Relaxed structures from a DFT study of interstitial N next to interstitial N in Si (Fd-3m)

They can include metastable forms, forms that only their symmetry keeps from distorting, and reference structures, such as a clean host or a free molecule. Many lattices were held, and may come from another functional. Learned potentials proposed many of the starting structures, and made any amorphous part.

A supercell with the defect (2 N and 64 Si atoms), relaxed in r2SCAN:
66
Lattice="10.8884 0 0 0 0 10.8885 0 -10.8885 0" pbc="T T T"
Si 8.829 -7.479 0.664
Si 0.674 -4.745 0.662
Si 6.104 -4.736 0.652
Si 8.81 -2.021 0.653
Si 0.598 -10.215 0.775
Si 6.152 -10.126 0.832
Si 3.402 -7.417 0.775
Si 3.312 -2.073 0.834
Si 7.479 -6.093 2.009
Si 10.178 -3.392 2.006
Si 4.768 -8.773 2.137
Si 10.159 -8.82 2.067
Si 2.014 -6.076 2.067
Si 4.761 -3.418 2.071
Si 1.963 -0.686 2.138
Si 7.499 -0.678 2.076
Si 3.39 -10.202 3.424
Si 8.853 -10.207 3.413
Si 0.662 -7.472 3.407
Si 6.158 -7.438 3.43
Si 3.396 -4.772 3.413
Si 8.852 -4.767 3.389
Si 0.625 -2.073 3.428
Si 6.135 -2.059 3.409
Si 7.542 -8.815 4.739
Si 2.008 -3.45 4.736
Si 4.776 -0.686 4.742
Si 2.031 -8.829 4.758
Si 4.77 -6.116 4.753
Si 10.203 -6.121 4.778
Si 7.504 -3.416 4.759
Si 10.202 -0.681 4.754
Si 6.204 -10.202 6.029
Si 3.399 -2.115 6.029
Si 0.667 -10.21 6.091
Si 3.405 -7.47 6.095
Si 6.153 -4.812 6.1
Si 8.895 -2.068 6.099
Si 8.877 -7.496 6.16
Si 0.687 -4.795 6.158
Si 4.854 -8.815 7.332
Si 2.014 -0.763 7.335
Si 4.764 -3.471 7.392
Si 7.568 -0.673 7.392
Si 10.245 -8.867 7.514
Si 2.062 -6.152 7.514
Si 7.492 -6.143 7.504
Si 10.226 -3.409 7.502
Si 3.759 -10.552 8.387
Si 6.076 -1.982 8.6
Si 8.842 -10.219 8.847
Si 6.106 -7.512 8.846
Si 3.416 -4.755 8.847
Si 0.702 -2.024 8.846
Si 0.78 -7.582 8.897
Si 8.821 -4.741 8.858
N 4.905 -0.805 9.081
N 3.262 -10.083 9.974
Si 7.465 -8.864 10.21
Si 4.75 -6.133 10.208
Si 10.234 -6.148 10.196
Si 2.061 -3.376 10.209
Si 7.387 -3.306 10.158
Si 10.213 -0.669 10.208
Si 2.09 -8.906 10.455
Si 4.408 -0.337 10.668

A supercell with the defect (2 N and 64 Si atoms), relaxed in HSE06:
66
Lattice="10.8884 0 0 0 0 10.8885 0 -10.8885 0" pbc="T T T"
Si 8.829 -7.478 0.665
Si 0.673 -4.745 0.664
Si 6.104 -4.736 0.652
Si 8.809 -2.022 0.652
Si 0.6 -10.215 0.774
Si 6.152 -10.123 0.834
Si 3.404 -7.417 0.775
Si 3.311 -2.071 0.834
Si 7.479 -6.092 2.009
Si 10.176 -3.392 2.007
Si 4.768 -8.77 2.139
Si 10.161 -8.82 2.066
Si 2.014 -6.077 2.066
Si 4.76 -3.417 2.07
Si 1.962 -0.686 2.138
Si 7.499 -0.678 2.076
Si 3.39 -10.202 3.424
Si 8.854 -10.207 3.412
Si 0.663 -7.473 3.407
Si 6.159 -7.437 3.432
Si 3.397 -4.773 3.412
Si 8.851 -4.767 3.39
Si 0.624 -2.073 3.428
Si 6.134 -2.058 3.409
Si 7.543 -8.815 4.738
Si 2.007 -3.451 4.734
Si 4.775 -0.686 4.743
Si 2.032 -8.83 4.758
Si 4.769 -6.115 4.754
Si 10.203 -6.121 4.777
Si 7.503 -3.415 4.76
Si 10.202 -0.682 4.755
Si 6.204 -10.202 6.028
Si 3.398 -2.117 6.028
Si 0.667 -10.21 6.091
Si 3.406 -7.471 6.096
Si 6.152 -4.811 6.101
Si 8.894 -2.068 6.1
Si 8.878 -7.496 6.16
Si 0.687 -4.796 6.157
Si 4.856 -8.817 7.331
Si 2.015 -0.765 7.334
Si 4.762 -3.471 7.392
Si 7.567 -0.673 7.392
Si 10.245 -8.866 7.514
Si 2.062 -6.153 7.514
Si 7.493 -6.143 7.503
Si 10.226 -3.41 7.501
Si 3.761 -10.554 8.388
Si 6.074 -1.981 8.6
Si 8.842 -10.219 8.848
Si 6.107 -7.511 8.845
Si 3.414 -4.756 8.848
Si 0.701 -2.026 8.845
Si 0.779 -7.582 8.898
Si 8.821 -4.741 8.858
N 4.905 -0.804 9.083
N 3.264 -10.083 9.972
Si 7.466 -8.863 10.21
Si 4.751 -6.132 10.207
Si 10.234 -6.147 10.197
Si 2.059 -3.377 10.211
Si 7.388 -3.307 10.157
Si 10.213 -0.67 10.207
Si 2.094 -8.907 10.455
Si 4.407 -0.333 10.667

A supercell with the defect (2 N and 64 Si atoms), relaxed in PBEsol:
66
Lattice="10.8884 0 0 0 0 10.8885 0 -10.8885 0" pbc="T T T"
Si 8.827 -7.478 0.662
Si 0.674 -4.744 0.659
Si 6.104 -4.737 0.65
Si 8.808 -2.022 0.652
Si 0.592 -10.217 0.777
Si 6.159 -10.124 0.834
Si 3.401 -7.414 0.775
Si 3.308 -2.08 0.839
Si 7.478 -6.092 2.007
Si 10.177 -3.392 2.003
Si 4.766 -8.773 2.136
Si 10.155 -8.816 2.068
Si 2.011 -6.073 2.068
Si 4.764 -3.42 2.073
Si 1.961 -0.686 2.139
Si 7.501 -0.681 2.079
Si 3.391 -10.203 3.421
Si 8.852 -10.208 3.414
Si 0.661 -7.472 3.407
Si 6.16 -7.438 3.43
Si 3.397 -4.772 3.415
Si 8.853 -4.768 3.388
Si 0.623 -2.075 3.428
Si 6.134 -2.059 3.411
Si 7.544 -8.813 4.739
Si 2.007 -3.45 4.737
Si 4.776 -0.684 4.744
Si 2.032 -8.829 4.755
Si 4.77 -6.116 4.752
Si 10.202 -6.121 4.779
Si 7.506 -3.416 4.76
Si 10.202 -0.68 4.753
Si 6.205 -10.203 6.028
Si 3.4 -2.115 6.03
Si 0.666 -10.207 6.087
Si 3.402 -7.468 6.094
Si 6.156 -4.815 6.099
Si 8.9 -2.072 6.098
Si 8.878 -7.496 6.163
Si 0.688 -4.796 6.159
Si 4.858 -8.808 7.328
Si 2.007 -0.764 7.333
Si 4.765 -3.473 7.391
Si 7.574 -0.672 7.389
Si 10.246 -8.866 7.514
Si 2.062 -6.151 7.516
Si 7.492 -6.145 7.507
Si 10.228 -3.411 7.505
Si 3.762 -10.551 8.377
Si 6.085 -1.986 8.598
Si 8.843 -10.218 8.847
Si 6.105 -7.511 8.847
Si 3.417 -4.755 8.847
Si 0.7 -2.024 8.847
Si 0.78 -7.582 8.898
Si 8.82 -4.74 8.861
N 4.911 -0.804 9.082
N 3.255 -10.084 9.974
Si 7.466 -8.864 10.208
Si 4.749 -6.133 10.208
Si 10.235 -6.148 10.194
Si 2.061 -3.377 10.208
Si 7.386 -3.306 10.157
Si 10.211 -0.67 10.208
Si 2.081 -8.902 10.458
Si 4.405 -0.337 10.679

A supercell with the defect (2 N and 64 Si atoms), relaxed in RPBE:
66
Lattice="10.8884 0 0 0 0 10.8885 0 -10.8885 0" pbc="T T T"
Si 8.827 -7.477 0.661
Si 0.673 -4.743 0.659
Si 6.104 -4.736 0.65
Si 8.808 -2.022 0.651
Si 0.591 -10.215 0.779
Si 6.158 -10.121 0.836
Si 3.4 -7.411 0.776
Si 3.308 -2.079 0.839
Si 7.478 -6.092 2.007
Si 10.176 -3.391 2.004
Si 4.766 -8.77 2.137
Si 10.154 -8.816 2.069
Si 2.01 -6.072 2.068
Si 4.764 -3.42 2.073
Si 1.96 -0.685 2.139
Si 7.499 -0.681 2.078
Si 3.391 -10.203 3.422
Si 8.852 -10.208 3.413
Si 0.661 -7.471 3.407
Si 6.16 -7.437 3.43
Si 3.397 -4.772 3.414
Si 8.852 -4.768 3.387
Si 0.623 -2.075 3.428
Si 6.134 -2.059 3.411
Si 7.543 -8.813 4.739
Si 2.006 -3.451 4.737
Si 4.775 -0.685 4.744
Si 2.032 -8.829 4.756
Si 4.769 -6.116 4.753
Si 10.202 -6.12 4.779
Si 7.505 -3.417 4.759
Si 10.203 -0.68 4.753
Si 6.206 -10.203 6.027
Si 3.401 -2.118 6.029
Si 0.667 -10.207 6.089
Si 3.403 -7.468 6.094
Si 6.157 -4.816 6.098
Si 8.901 -2.072 6.097
Si 8.879 -7.497 6.163
Si 0.688 -4.796 6.159
Si 4.859 -8.809 7.327
Si 2.008 -0.767 7.331
Si 4.766 -3.477 7.39
Si 7.575 -0.673 7.388
Si 10.247 -8.866 7.516
Si 2.062 -6.152 7.516
Si 7.494 -6.145 7.507
Si 10.228 -3.411 7.505
Si 3.761 -10.553 8.375
Si 6.091 -1.994 8.595
Si 8.843 -10.218 8.847
Si 6.106 -7.511 8.846
Si 3.417 -4.755 8.847
Si 0.701 -2.024 8.847
Si 0.777 -7.578 8.898
Si 8.821 -4.742 8.861
N 4.914 -0.809 9.083
N 3.252 -10.079 9.972
Si 7.465 -8.864 10.208
Si 4.749 -6.133 10.208
Si 10.234 -6.147 10.194
Si 2.061 -3.377 10.209
Si 7.389 -3.31 10.157
Si 10.211 -0.67 10.208
Si 2.075 -8.894 10.46
Si 4.406 -0.335 10.68
